Relaxed point defects in PbCa7O8 (Fm-3m)

Each is one defect in a periodic cell, named by the atoms that it adds and removes. Nearby atoms may have rearranged, and its site needn't be the most stable one. Unless it was free, the lattice is the bulk crystal's, which may come from another functional.

One O vacancy (Ca28O31Pb4, charge +2), relaxed in r2SCAN:
63
Lattice="0 9.7126 0 -9.7126 0 0 0 0 9.7126" pbc="T T T"
Pb -9.582 0.003 -0.001
O -2.167 0.002 0
O -4.893 2.28 -0.001
Ca -7.303 2.588 -0.001
O -7.404 4.859 -0.001
Pb -4.817 4.859 -0.001
O -2.354 4.859 -0.001
Ca -0.031 4.859 -0.001
Ca -7.305 7.129 -0.001
O -0.009 7.263 0
O -4.89 7.432 -0.001
O -4.895 0.002 2.28
O -0.012 4.858 2.328
O -7.308 2.393 2.39
Ca -4.872 2.427 2.423
O -2.446 2.419 2.416
Ca -0.023 2.444 2.44
Ca -2.453 4.859 2.447
O -7.307 7.324 2.39
Ca -4.87 7.29 2.424
O -2.445 7.298 2.417
Ca -0.023 7.274 2.44
Ca -2.382 0.002 2.466
O -0.011 0.002 2.45
Ca -7.297 4.858 2.459
O -4.881 4.859 2.503
Ca -7.304 0.002 2.585
O -7.404 0.002 4.855
Pb -4.817 0.002 4.856
O -2.353 0.002 4.856
Ca -0.03 0.002 4.855
O -0.011 2.329 4.855
Ca -2.453 2.45 4.855
Ca -7.297 2.462 4.856
O -4.88 2.507 4.855
O -7.205 4.859 4.856
Ca -4.864 4.858 4.856
O -2.527 4.858 4.856
Pb -0.031 4.858 4.856
O -4.88 7.21 4.855
Ca -7.297 7.256 4.856
Ca -2.453 7.267 4.855
O -0.011 7.386 4.856
Ca -7.304 0.003 7.126
Ca -2.383 0.003 7.245
O -4.88 4.86 7.207
O -0.012 0.003 7.262
O -7.306 2.394 7.321
Ca -4.87 2.428 7.287
O -2.445 2.42 7.295
Ca -0.021 2.444 7.27
Ca -7.297 4.859 7.253
Ca -2.452 4.86 7.264
O -7.307 7.325 7.322
Ca -4.87 7.291 7.286
O -2.445 7.299 7.294
Ca -0.022 7.274 7.271
O -4.899 0.002 7.432
O -0.012 4.859 7.384
Ca -4.584 0.002 9.711
Ca -2.384 2.469 9.711
O -0.01 2.454 9.711
Ca -2.383 7.249 9.712

One O vacancy (Ca28O31Pb4, charge +1, atomic moments summing to 0.4 μB), loosely relaxed in r2SCAN:
63
Lattice="0 9.7126 0 -9.7126 0 0 0 0 9.7126" pbc="T T T"
Ca -4.749 0.001 0
O -2.434 0.002 -0.001
O -4.885 2.317 -0.001
Ca -2.403 2.43 -0.001
O -7.399 4.858 0
O -2.358 4.859 -0.001
Ca -0.032 4.859 0
Ca -7.297 7.166 0
O -0.001 7.212 -0.001
O -4.887 7.397 -0.001
O -4.891 0.002 2.317
O -0.006 4.859 2.335
Ca -2.402 0.003 2.427
O -7.297 2.419 2.415
Ca -4.865 2.428 2.424
O -2.436 2.426 2.422
Ca -0.01 2.435 2.431
Ca -2.437 4.859 2.438
O -7.298 7.298 2.416
Ca -4.866 7.29 2.424
O -2.437 7.292 2.423
Ca -0.012 7.282 2.432
Ca -7.297 0.002 2.547
O -0.003 0.002 2.501
Ca -7.29 4.859 2.457
O -4.865 4.859 2.51
O -7.399 0.002 4.856
Pb -4.817 0.002 4.856
O -2.357 0.002 4.855
Ca -0.031 0.002 4.855
O -0.005 2.336 4.855
Ca -2.435 2.441 4.855
Ca -7.29 2.459 4.855
O -4.864 2.513 4.855
O -7.188 4.858 4.856
Ca -4.847 4.858 4.855
O -2.514 4.859 4.855
Pb -0.018 4.858 4.857
O -4.865 7.202 4.855
Ca -7.29 7.258 4.856
Ca -2.437 7.277 4.855
O -0.006 7.38 4.856
Ca -7.295 0.003 7.164
O -0.001 0.003 7.21
O -4.864 4.859 7.2
Ca -2.402 0.003 7.284
O -7.296 2.42 7.295
Ca -4.865 2.428 7.287
O -2.436 2.426 7.288
Ca -0.01 2.436 7.279
Ca -7.289 4.859 7.255
Ca -2.436 4.859 7.273
O -7.296 7.298 7.296
Ca -4.865 7.291 7.287
O -2.436 7.292 7.288
Ca -0.01 7.283 7.279
O -4.889 0.003 7.396
O -0.005 4.859 7.377
Pb -9.552 0.003 9.711
O 0 2.505 9.711
Ca -7.295 2.55 9.711
Pb -4.818 4.858 9.711
Ca -2.402 7.288 9.712

One Ca vacancy (Ca27O32Pb4, charge -2), loosely relaxed in r2SCAN:
63
Lattice="0 9.7126 0 -9.7126 0 0 0 0 9.7126" pbc="T T T"
O -7.194 0.011 0.003
Ca -4.854 0.016 0.01
O -2.514 0.009 0.002
Ca -9.71 4.821 0.03
Pb -4.854 4.835 0.02
Ca -7.297 7.29 0.012
Ca -2.406 7.292 0.013
Pb 0.001 0.097 0.094
Ca -7.341 2.436 0.063
Ca -2.361 2.434 0.06
O -9.707 5.027 2.332
O -4.855 9.691 2.345
Ca -7.345 0.067 2.428
Ca -2.364 0.063 2.426
O -7.133 2.434 2.428
Ca -4.859 2.428 2.424
O -2.583 2.428 2.427
Ca -7.342 4.798 2.415
Ca -2.359 4.794 2.418
Ca -9.709 7.284 2.423
O -7.259 7.292 2.422
Ca -4.852 7.285 2.422
O -2.446 7.283 2.423
O -4.849 4.879 2.502
O -9.711 9.542 2.519
Ca -9.709 0.037 4.821
O -7.373 0.004 4.848
Pb -4.852 0.025 4.827
O -2.332 0.006 4.846
Ca -7.344 2.423 4.794
Ca -2.365 2.426 4.792
Pb -9.711 4.762 4.757
O -7.195 4.849 4.842
Ca -4.855 4.843 4.838
O -2.515 4.851 4.844
Ca -7.296 7.279 4.832
Ca -2.405 7.282 4.833
O -4.856 2.51 4.873
O -4.851 7.187 4.855
O -9.707 7.37 4.873
O -9.712 2.336 5.021
O -4.852 4.864 7.181
O -9.706 9.691 7.198
Ca -7.295 0.018 7.285
Ca -2.404 0.022 7.283
Ca -9.709 2.43 7.28
O -7.259 2.429 7.284
Ca -4.852 2.431 7.279
O -2.445 2.432 7.282
Ca -7.297 4.839 7.274
Ca -2.407 4.842 7.274
Ca -9.709 7.286 7.279
O -7.272 7.286 7.278
Ca -4.853 7.286 7.279
O -2.433 7.287 7.279
O -9.708 4.882 7.364
O -4.851 9.709 7.378
O -9.707 2.522 9.54
O -4.85 2.35 9.687
O -7.375 4.855 9.709
O -2.333 4.855 9.711
O -9.709 7.201 9.685
O -4.851 7.385 9.701

One Ca vacancy (Ca27O32Pb4, charge -1, atomic moments summing to 0.9 μB), loosely relaxed in r2SCAN:
63
Lattice="0 9.7126 0 -9.7126 0 0 0 0 9.7126" pbc="T T T"
O -7.198 0.01 0.003
Ca -4.852 0.014 0.007
O -2.505 0.01 0.004
Pb -4.854 4.839 0.013
O -7.388 4.852 0
O -2.321 4.853 0.003
Ca -7.298 7.297 0.011
Ca -2.405 7.297 0.012
Pb -9.708 0.111 0.106
Ca -7.333 2.428 0.058
Ca -2.376 2.428 0.06
Ca -9.71 4.802 0.055
O -4.855 9.69 2.348
Ca -7.335 0.063 2.421
Ca -2.376 0.062 2.421
O -7.12 2.432 2.427
Ca -4.853 2.421 2.416
O -2.587 2.432 2.43
Ca -7.317 4.793 2.413
Ca -2.389 4.792 2.415
Ca -9.708 7.287 2.409
O -7.264 7.277 2.425
Ca -4.851 7.29 2.414
O -2.44 7.277 2.425
O -4.852 4.876 2.514
O -9.71 4.995 2.45
O 0 9.54 2.508
O -7.388 0.009 4.846
Pb -4.854 0.021 4.829
O -2.32 0.007 4.847
Ca -9.711 0.062 4.798
Ca -7.319 2.421 4.788
Ca -2.39 2.42 4.789
Pb -9.709 4.773 4.769
Ca -4.852 4.847 4.84
O -7.271 4.852 4.845
O -2.433 4.852 4.846
Ca -7.289 7.295 4.832
Ca -2.413 7.294 4.832
O -4.855 2.522 4.871
O -4.851 7.176 4.855
O -9.709 7.293 4.87
O -9.71 2.454 4.995
O -4.853 4.864 7.17
O -9.708 9.701 7.158
Ca -7.297 0.022 7.289
Ca -2.405 0.021 7.29
Ca -9.708 2.416 7.288
O -7.265 2.434 7.271
Ca -4.852 2.423 7.285
O -2.44 2.434 7.273
Ca -7.29 4.841 7.287
Ca -2.415 4.841 7.288
O -9.709 4.877 7.288
Ca -9.707 7.303 7.294
O -7.275 7.284 7.275
Ca -4.85 7.294 7.284
O -2.427 7.284 7.277
O -4.852 9.709 7.375
O -9.711 2.514 9.542
O -4.854 2.355 9.686
O -9.709 7.161 9.695
O -4.851 7.382 9.7

One Pb vacancy (Ca28O32Pb3, charge -2), loosely relaxed in r2SCAN:
63
Lattice="0 9.7126 0 -9.7126 0 0 0 0 9.7126" pbc="T T T"
O -7.159 0.002 -0.001
Ca -4.855 0.001 -0.001
O -2.552 0.001 0.002
Ca -7.359 2.353 0
O -9.71 2.553 0.002
O -2.345 4.857 0
O -4.859 0.001 2.345
O -9.711 4.858 2.344
Ca -9.709 7.363 2.35
Ca -7.362 0.002 2.351
Ca -2.352 0.002 2.352
Ca -9.709 2.354 2.353
O -7.281 2.43 2.427
Ca -4.853 2.409 2.405
O -2.425 2.429 2.425
Ca -7.303 4.858 2.405
Ca -2.406 4.859 2.407
O -7.282 7.286 2.425
Ca -4.853 7.306 2.407
O -2.424 7.287 2.427
O -4.855 4.858 2.519
O -0.002 0.001 2.553
O -7.367 0.002 4.856
Pb -4.855 0.001 4.855
O -2.344 0.004 4.858
Ca 0.001 0 4.854
O -9.711 2.345 4.856
Ca -7.304 2.409 4.856
Ca -2.406 2.412 4.852
O -4.856 2.521 4.855
Pb -9.711 4.857 4.855
O -7.191 4.858 4.854
Ca -4.855 4.858 4.856
O -2.519 4.86 4.856
O -4.854 7.194 4.855
Ca -7.301 7.307 4.854
Ca -2.405 7.309 4.856
O -9.709 7.367 4.856
O -9.708 0.001 7.155
O -4.854 4.858 7.193
O -7.284 2.43 7.284
Ca -4.856 2.41 7.304
O -2.427 2.428 7.281
Ca -7.302 4.858 7.304
Ca -2.405 4.858 7.304
O -7.284 7.287 7.282
Ca -4.856 7.307 7.303
O -2.427 7.286 7.284
Ca -7.356 0.002 7.36
O -4.852 0.002 7.367
Ca -2.347 0.001 7.36
Ca 0 2.352 7.362
O -9.71 4.857 7.366
Ca 0 7.361 7.358
O -4.852 2.345 9.711
Ca -2.349 2.354 9.708
O -7.368 4.86 9.711
Pb -4.856 4.857 9.711
Ca 0 4.857 9.711
O 0 7.161 9.711
Ca -7.36 7.363 9.71
O -4.857 7.369 9.711
Ca -2.35 7.364 9.711

One interstitial O atom (Ca28O33Pb4, charge -2), loosely relaxed in r2SCAN:
65
Lattice="0 9.7126 0 -9.7126 0 0 0 0 9.7126" pbc="T T T"
O -7.118 0.001 0
Pb -4.862 4.859 0.016
O -0.006 7.118 0.003
Ca -7.326 7.322 0.005
Pb -0.104 0.097 0.102
O -1.353 1.339 1.349
O -9.697 4.84 2.308
O -4.842 9.695 2.308
O -7.283 2.43 2.434
Ca -4.899 2.447 2.446
Ca -7.291 4.856 2.423
Ca -2.447 4.894 2.447
Ca -9.687 7.238 2.402
O -7.238 7.237 2.432
Ca -4.86 7.288 2.421
O -2.433 7.276 2.435
Ca -7.239 9.688 2.401
Ca -9.686 2.466 2.467
O -4.932 4.93 2.523
Ca -2.471 9.672 2.472
O -9.452 9.453 2.596
O -2.767 2.763 2.76
O -9.697 2.307 4.842
Ca -9.682 9.68 4.827
O -2.309 9.694 4.842
Pb -4.863 0.013 4.861
Ca -7.291 2.42 4.859
Ca -2.448 2.447 4.891
O -4.931 2.522 4.93
O -7.203 4.868 4.871
Ca -4.855 4.851 4.854
O -2.526 4.929 4.931
Pb -0.018 4.858 4.859
O -4.874 7.2 4.871
O -9.705 7.314 4.892
Ca -7.291 7.286 4.855
Ca -2.424 7.287 4.863
O -7.316 9.701 4.892
O -0.003 0.001 7.118
Ca -9.689 2.4 7.242
O -7.24 2.431 7.241
O -4.875 4.869 7.202
O -2.434 7.24 7.241
Ca -2.405 9.689 7.239
Ca -7.326 0.003 7.321
Ca -4.859 2.419 7.289
O -2.433 2.433 7.276
O -9.706 4.892 7.315
Ca -7.292 4.853 7.289
Ca -2.425 4.86 7.29
O -7.285 7.281 7.283
Ca -4.857 7.286 7.288
Ca -0.006 7.321 7.321
O -4.898 9.701 7.314
O -9.459 2.595 9.46
O -2.597 9.453 9.452
O -4.84 2.308 9.695
Ca -7.24 2.401 9.691
Ca -2.465 2.465 9.676
Ca -9.682 4.826 9.679
O -2.311 4.839 9.696
O -7.318 4.891 9.704
Ca -2.407 7.237 9.69
O -4.897 7.314 9.703
Ca -4.827 9.679 9.68

One interstitial O atom (Ca28O33Pb4, charge -1, atomic moments summing to 0.9 μB), loosely relaxed in r2SCAN:
65
Lattice="0 9.7126 0 -9.7126 0 0 0 0 9.7126" pbc="T T T"
O -7.238 0.002 0.003
Pb -4.865 4.861 0.006
O -0.005 7.237 0.003
Ca -7.314 7.311 0.006
Pb -0.097 0.092 0.096
O -1.37 1.363 1.37
O -9.692 4.846 2.305
O -4.848 9.687 2.304
O -7.268 2.429 2.43
Ca -4.889 2.431 2.431
Ca -7.275 4.859 2.426
Ca -2.434 4.886 2.431
Ca -9.686 7.247 2.426
O -7.243 7.238 2.436
Ca -4.865 7.27 2.425
O -2.434 7.265 2.432
Ca -7.246 9.682 2.426
Ca -9.637 2.482 2.484
O -4.897 4.894 2.518
Ca -2.486 9.633 2.486
O -9.473 9.473 2.6
O -2.674 2.671 2.671
O -9.691 2.301 4.847
O -2.304 9.687 4.848
Pb -4.866 0.005 4.865
Ca -7.274 2.424 4.861
Ca -2.434 2.431 4.886
O -4.897 2.518 4.896
O -7.199 4.864 4.865
Ca -4.853 4.851 4.852
O -2.52 4.893 4.894
Pb -0.006 4.86 4.865
O -4.868 7.197 4.866
O -9.705 7.325 4.903
Ca -7.284 7.279 4.861
Ca -2.427 7.27 4.863
Ca -9.682 9.679 4.851
O -7.328 9.701 4.903
O -0.004 0.001 7.237
Ca -9.686 2.425 7.248
O -7.243 2.434 7.24
O -4.868 4.864 7.198
O -2.439 7.239 7.241
Ca -2.428 9.683 7.247
Ca -7.314 0.003 7.312
Ca -4.864 2.424 7.273
O -2.432 2.429 7.265
O -9.706 4.903 7.328
Ca -7.284 4.859 7.281
Ca -2.428 4.86 7.273
O -7.288 7.283 7.285
Ca -4.864 7.278 7.281
Ca -0.008 7.311 7.311
O -4.906 9.701 7.326
O -9.479 2.6 9.478
O -2.603 9.476 9.474
Ca -2.483 2.481 9.636
O -4.847 2.302 9.689
Ca -7.248 2.425 9.683
O -2.305 4.846 9.689
Ca -9.682 4.851 9.681
O -7.33 4.902 9.703
Ca -2.428 7.246 9.684
O -4.905 7.326 9.702
Ca -4.853 9.678 9.68

One interstitial Ca atom (Ca29O32Pb4, charge +2), loosely relaxed in r2SCAN:
65
Lattice="0 9.7126 0 -9.7126 0 0 0 0 9.7126" pbc="T T T"
O -2.579 0.02 0.021
O -0.027 2.575 0.024
Ca -1.201 1.191 1.194
O -9.688 4.938 2.329
O -4.942 9.685 2.328
Ca -4.881 2.434 2.435
Ca -7.245 4.906 2.435
Ca -2.438 4.878 2.436
Ca -4.91 7.242 2.435
O -7.295 7.292 2.403
Ca 0 7.313 2.435
Ca -7.316 9.709 2.435
O -7.267 2.451 2.453
O -2.463 2.46 2.461
O -4.864 4.861 2.513
O -2.455 7.263 2.454
O -0.028 0.024 2.578
Ca -9.483 2.711 2.713
Ca -2.716 9.478 2.719
Ca -7.269 7.265 4.839
O -9.706 7.354 4.837
O -7.356 9.703 4.837
O -9.687 2.327 4.94
Ca -7.244 2.433 4.907
Ca -2.437 2.434 4.879
O -4.864 2.512 4.863
Pb -9.709 4.906 4.909
O -7.201 4.85 4.852
Ca -4.854 4.851 4.852
O -2.516 4.861 4.862
O -4.853 7.198 4.852
Ca -2.437 7.24 4.908
Ca -9.708 9.705 4.872
Pb -4.91 9.706 4.909
O -2.329 9.684 4.943
Ca -4.909 2.434 7.243
O -4.853 4.85 7.2
Ca -2.437 4.906 7.242
Ca -9.69 7.195 7.197
O -9.626 9.623 7.192
Ca -7.199 9.687 7.197
O -7.295 2.401 7.293
Ca 0 2.432 7.314
O -2.455 2.452 7.264
Ca -7.269 4.837 7.267
O -7.268 7.265 7.266
Ca -4.841 7.265 7.267
O -2.404 7.291 7.293
Ca -2.437 9.708 7.315
O -9.706 4.836 7.355
O -4.839 9.702 7.354
Pb -9.399 9.397 9.399
Ca -2.714 2.714 9.479
O -9.626 7.189 9.624
O -7.191 9.623 9.624
O -4.941 2.327 9.687
Ca -7.316 2.432 9.711
O -7.358 4.835 9.705
Ca -9.709 4.87 9.708
Pb -4.91 4.906 9.707
O -2.33 4.94 9.687
Ca -7.199 7.195 9.689
Ca -2.437 7.313 9.711
O -4.839 7.354 9.704
Ca -4.873 9.706 9.707

One interstitial Ca atom (Ca29O32Pb4, charge +1, atomic moments summing to 0.6 μB), relaxed in r2SCAN:
65
Lattice="0 9.7126 0 -9.7126 0 0 0 0 9.7126" pbc="T T T"
Ca -4.85 0.009 0.011
O -2.583 0.008 0.008
Ca -7.313 2.426 0.009
O -0.009 2.58 0.007
Ca -0.012 4.847 0.01
Ca -2.431 7.31 0.007
O -7.075 0.067 0.071
O -0.069 7.073 0.069
Ca -1.089 1.086 1.086
Ca -7.314 0.006 2.429
Ca -4.882 2.432 2.435
O -2.412 2.41 2.409
O -9.7 4.905 2.37
Ca -7.256 4.901 2.435
Ca -2.437 4.879 2.435
O -7.286 7.284 2.407
Ca -4.903 7.252 2.436
Ca -0.008 7.31 2.43
O -4.909 9.695 2.37
O -7.278 2.471 2.473
O -4.856 4.852 2.515
O -2.472 7.277 2.471
O -0.013 0.01 2.583
Ca -9.53 2.684 2.689
Ca -2.689 9.529 2.689
Ca -0.012 0.008 4.85
O -7.196 4.845 4.848
O -4.85 7.193 4.848
Ca -7.275 7.27 4.838
O -9.698 2.368 4.908
Ca -7.255 2.432 4.903
Ca -2.436 2.432 4.88
O -4.857 2.515 4.855
Pb -9.706 4.908 4.91
Ca -4.856 4.853 4.854
O -2.518 4.853 4.855
Ca -2.438 7.251 4.901
O 0 7.369 4.857
O -7.372 9.708 4.856
Pb -4.911 9.704 4.91
O -2.372 9.695 4.909
O -0.075 0.07 7.076
O -4.85 4.845 7.195
Ca -9.686 7.206 7.209
O -7.219 7.216 7.217
Ca -7.208 9.685 7.207
Ca -2.431 0.006 7.312
O -7.287 2.407 7.285
Ca -4.905 2.432 7.253
Ca -0.01 2.427 7.312
O -2.476 2.472 7.276
Ca -7.275 4.837 7.273
Ca -2.438 4.901 7.254
Ca -4.839 7.269 7.273
O -2.409 7.283 7.284
O 0 4.854 7.368
O -4.858 9.708 7.369
Pb -9.258 9.255 9.256
Ca -2.69 2.685 9.527
O -4.909 2.367 9.697
O -7.371 4.854 9.711
Pb -4.911 4.908 9.705
O -2.371 4.905 9.698
Ca -7.21 7.206 9.683
O -4.858 7.368 9.711

One interstitial Pb atom (Ca28O32Pb5, charge +4), loosely relaxed in r2SCAN:
65
Lattice="0 9.7126 0 -9.7126 0 0 0 0 9.7126" pbc="T T T"
Pb -4.84 4.872 0.065
Ca -4.674 2.087 2.079
Ca -7.632 5.041 2.071
O -7.491 2.221 2.206
O -0.097 4.861 2.201
O -4.85 9.619 2.2
O -0.054 9.657 2.237
O -2.452 2.365 2.365
Ca -0.054 2.389 2.388
Ca -2.4 4.85 2.448
O -7.347 7.26 2.366
Ca -4.862 7.317 2.447
O -2.405 7.306 2.404
Ca -0.064 7.276 2.398
Ca -2.434 9.647 2.399
Ca -7.322 9.658 2.388
O -4.586 5.129 2.93
Pb -5.965 3.742 3.777
O -0.014 7.319 4.839
Ca -2.357 7.354 4.828
Ca -0.101 9.612 4.824
O -2.395 9.698 4.839
Pb -4.84 0.069 4.872
O -0.104 2.194 4.86
Ca -2.395 2.448 4.851
Pb -9.641 4.873 4.872
O -2.183 4.927 4.92
Ca -7.264 7.318 4.851
O -4.785 7.527 4.919
O -7.52 9.608 4.861
Ca -7.654 2.058 5.054
O -4.554 2.948 5.156
O -6.76 5.16 5.155
Ca -4.401 5.307 5.301
O -7.347 2.366 7.262
Ca -4.857 2.449 7.321
O -2.401 2.401 7.312
Ca -0.067 2.399 7.283
O -0.015 4.839 7.322
Ca -7.262 4.855 7.318
Ca -0.012 7.249 7.252
O -7.311 7.312 7.312
O -2.456 7.256 7.257
Ca -7.314 9.646 7.284
O -4.874 9.696 7.321
Ca -2.463 9.699 7.252
Ca -2.358 4.825 7.352
Ca -4.887 7.352 7.351
O -0.039 9.674 7.408
O -4.786 4.925 7.522
O -4.846 2.196 9.617
Ca -2.43 2.398 9.649
Ca -0.097 4.825 9.617
O -7.517 4.865 9.613
Ca -4.887 9.615 9.616
O -0.055 2.236 9.658
Ca -7.321 2.39 9.653
O -2.391 4.837 9.698
Ca -2.464 7.248 9.7
Ca -7.315 7.281 9.65
O -4.876 7.321 9.697
O -0.039 7.407 9.675
O -7.476 9.657 9.659
O -2.305 9.674 9.675
Pb -0.032 9.68 9.68

One interstitial Pb atom (Ca28O32Pb5, charge +2), loosely relaxed in r2SCAN:
65
Lattice="0 9.7126 0 -9.7126 0 0 0 0 9.7126" pbc="T T T"
Pb -4.93 4.926 0.008
Pb -1.192 1.165 1.173
O -9.686 4.954 2.308
O -4.959 9.683 2.301
Ca -4.894 2.447 2.449
Ca -7.246 4.919 2.443
Ca -2.45 4.897 2.45
Ca -4.924 7.24 2.441
Ca -9.708 7.288 2.442
O -7.285 7.282 2.409
Ca -7.289 9.705 2.44
O -7.271 2.463 2.463
O -4.894 4.89 2.517
O -2.464 7.272 2.463
O -2.579 2.585 2.584
O -9.629 9.633 2.594
Ca -9.454 2.79 2.792
Ca -2.807 9.444 2.813
Ca -7.268 7.264 4.845
Pb -4.93 0.007 4.928
Ca -7.246 2.441 4.919
Ca -2.45 2.448 4.896
O -4.893 2.517 4.891
O -7.206 4.857 4.86
Ca -4.857 4.855 4.856
O -2.52 4.889 4.891
Pb -0.007 4.922 4.925
O -4.86 7.205 4.859
Ca -2.441 7.239 4.92
O -9.704 7.328 4.852
Ca -9.697 9.697 4.863
O -7.328 9.702 4.853
O -9.685 2.305 4.956
O -2.302 9.684 4.961
Ca -4.923 2.439 7.242
O -4.86 4.856 7.205
Ca -2.442 4.919 7.241
Ca -9.692 7.192 7.193
O -9.623 9.621 7.159
Ca -7.195 9.689 7.193
Ca -9.708 2.439 7.291
O -7.286 2.407 7.284
O -2.464 2.463 7.271
Ca -7.268 4.844 7.267
O -9.704 4.85 7.33
O -7.27 7.268 7.269
Ca -4.847 7.263 7.267
O -2.409 7.278 7.278
O -4.856 9.701 7.323
Ca -2.441 9.702 7.287
Pb -9.335 9.336 9.336
Ca -2.806 2.809 9.446
O -9.635 2.593 9.638
O -9.622 7.159 9.622
O -7.158 9.619 9.622
O -2.6 9.615 9.614
O -4.959 2.3 9.685
Ca -7.291 2.437 9.707
O -7.329 4.85 9.706
Ca -9.698 4.862 9.699
O -2.303 4.958 9.686
Ca -7.194 7.191 9.691
O -4.855 7.323 9.704
Ca -2.441 7.285 9.703
Ca -4.863 9.694 9.695

One interstitial Pb atom (Ca28O32Pb5, charge +1, atomic moments summing to 0.7 μB), loosely relaxed in r2SCAN:
65
Lattice="0 9.7126 0 -9.7126 0 0 0 0 9.7126" pbc="T T T"
Ca -4.851 0.001 0.002
O -4.913 2.346 0.001
Ca -7.284 2.439 0.014
O -7.35 4.86 0.008
Pb -4.904 4.899 0.015
O -2.35 4.913 0.001
Ca -0.005 4.85 0.005
Ca -7.156 7.151 0.025
O -4.865 7.344 0.008
Ca -2.444 7.278 0.01
O -7.068 0.065 0.07
O -0.066 7.068 0.07
Pb -0.921 0.914 0.91
O -4.924 0.001 2.347
Ca -7.286 0.01 2.444
O -0.003 4.916 2.352
O -7.272 7.269 2.415
Ca -0.012 7.281 2.445
O -7.313 2.479 2.481
Ca -4.898 2.465 2.466
Ca -7.275 4.892 2.458
O -4.895 4.892 2.532
Ca -2.468 4.898 2.466
Ca -4.896 7.271 2.458
O -2.481 7.312 2.48
O -2.564 2.565 2.563
O -9.588 9.586 2.631
Ca -9.607 2.713 2.707
Ca -2.728 9.6 2.725
Ca -0.004 0.002 4.848
Ca -7.281 7.276 4.841
O -7.349 0.005 4.863
Pb -4.903 0.014 4.902
O -2.349 0.001 4.92
O -0.003 2.349 4.913
Ca -7.275 2.457 4.893
O -4.895 2.532 4.893
Ca -2.467 2.465 4.897
O -7.214 4.866 4.868
Ca -4.872 4.869 4.87
O -2.535 4.891 4.892
Pb -0.016 4.898 4.901
O -4.869 7.211 4.868
Ca -2.459 7.27 4.893
O -0.009 7.347 4.865
O -0.072 0.07 7.065
Ca -7.156 0.023 7.154
O -4.869 4.865 7.214
O -7.248 7.244 7.246
Ca -0.026 7.152 7.155
O -4.865 0.005 7.345
Ca -2.444 0.01 7.283
O -7.275 2.412 7.273
Ca -0.016 2.441 7.284
Ca -4.897 2.456 7.273
O -2.483 2.481 7.312
Ca -7.28 4.839 7.28
Ca -2.459 4.893 7.272
O -0.008 4.861 7.349
Ca -4.843 7.275 7.279
O -2.415 7.269 7.27
Pb -9.112 9.115 9.107
O -9.592 2.634 9.593
Ca -2.708 2.711 9.606
O -2.636 9.579 9.582

O in place of one Ca atom (Ca27O33Pb4, charge +2), loosely relaxed in r2SCAN:
64
Lattice="0 9.7126 0 -9.7126 0 0 0 0 9.7126" pbc="T T T"
Pb -9.678 0.037 0.034
Ca -7.275 2.41 0.042
O -7.427 4.84 0.015
Pb -4.832 4.83 0.022
O -2.227 4.821 0.04
Ca -2.365 2.4 0.082
Ca -9.681 4.594 0.247
O -9.633 9.53 2.215
O -1.4 2.164 2.341
O -4.846 9.697 2.303
Ca -7.26 0.038 2.397
Ca -2.402 0.032 2.396
O -7.166 2.424 2.428
Ca -4.968 2.435 2.429
Ca -7.284 4.807 2.444
Ca -2.39 4.856 2.45
Ca -9.677 7.274 2.415
O -7.253 7.275 2.42
Ca -4.843 7.286 2.421
O -2.407 7.283 2.422
O -2.833 2.505 2.483
O -4.848 4.88 2.541
O -9.681 4.997 2.599
Ca -9.697 0.347 4.487
O -7.452 0.031 4.827
Pb -4.834 0.026 4.831
O -2.227 0.034 4.824
Ca -7.266 2.456 4.813
Ca -2.389 2.455 4.823
Pb -9.683 4.823 4.815
Ca -7.265 7.318 4.834
Ca -2.388 7.321 4.846
O -4.848 2.547 4.881
O -7.404 4.869 4.861
Ca -4.834 4.869 4.862
O -2.255 4.859 4.852
O -9.688 7.1 4.854
O -4.822 7.191 4.856
O -9.665 2.633 5.005
O -9.685 4.87 7.128
O -4.824 4.864 7.182
Ca -7.27 0.015 7.255
Ca -2.39 0.012 7.257
Ca -9.68 2.431 7.277
O -7.251 2.431 7.278
Ca -4.832 2.431 7.292
O -2.402 2.427 7.28
Ca -7.26 4.848 7.304
Ca -2.391 4.84 7.313
Ca -9.675 7.295 7.277
O -7.259 7.288 7.27
Ca -4.823 7.286 7.277
O -2.386 7.281 7.277
O -4.826 9.709 7.37
O -9.691 9.709 7.468
O -9.651 2.253 9.539
O -4.839 2.313 9.7
Ca -7.265 7.266 9.711
Ca -2.394 7.264 9.708
O -9.689 7.427 9.694
O -4.828 7.386 9.699
O -7.393 9.707 9.697
Ca -4.833 9.707 9.693
O -2.261 9.709 9.705

O in place of one Ca atom (Ca27O33Pb4, charge -2), loosely relaxed in r2SCAN:
64
Lattice="0 9.7126 0 -9.7126 0 0 0 0 9.7126" pbc="T T T"
Ca -4.857 0.026 0.012
Pb -4.858 4.843 0.018
Ca 0 4.797 0.011
Ca -7.312 7.299 0.012
Ca -2.404 7.297 0.012
Ca -7.338 2.454 0.059
Ca -2.376 2.452 0.06
O -9.711 4.91 2.305
O -4.858 9.71 2.343
Ca -7.395 0.113 2.414
Ca -2.32 0.116 2.413
Ca -4.858 2.441 2.421
O -7.096 2.466 2.415
O -2.62 2.468 2.416
Ca -7.329 4.787 2.41
Ca -2.383 4.79 2.409
Ca -0.002 7.105 2.41
O -7.272 7.264 2.412
Ca -4.859 7.301 2.417
O -2.446 7.264 2.412
O -4.857 4.899 2.495
O -0.007 0.982 2.618
O -0.001 9.215 2.604
O -7.389 0.023 4.837
Pb -4.858 0.035 4.8
O -2.326 0.022 4.838
Ca -7.355 2.443 4.779
Ca -2.36 2.444 4.778
Pb -0.001 4.758 4.774
O -7.196 4.861 4.844
Ca -4.857 4.85 4.826
O -2.518 4.861 4.843
Ca -7.313 7.296 4.817
Ca -2.401 7.295 4.818
Ca -0.001 0.076 4.855
O -4.858 2.513 4.87
O -4.858 7.198 4.851
O -0.001 7.377 4.912
O -0.001 2.393 5.082
O -4.859 4.878 7.174
Ca -7.27 0.035 7.273
Ca -2.446 0.037 7.273
O -0.002 -0.001 7.273
O -7.257 2.439 7.278
Ca -4.857 2.444 7.269
O -2.457 2.44 7.279
Ca -0.001 2.465 7.289
Ca -7.292 4.849 7.264
Ca -2.426 4.85 7.263
O -0.002 4.886 7.348
O -7.274 7.302 7.273
Ca -4.857 7.297 7.271
O -2.44 7.303 7.273
Ca -0.001 7.272 7.285
O -4.858 0.004 7.377
O 0 2.501 9.514
O -7.206 0.029 9.695
O -2.509 0.026 9.696
Pb -0.002 0.126 9.689
O -4.857 2.359 9.675
O -7.376 4.862 9.692
O -2.337 4.86 9.692
O -0.001 7.164 9.676
O -4.858 7.397 9.696
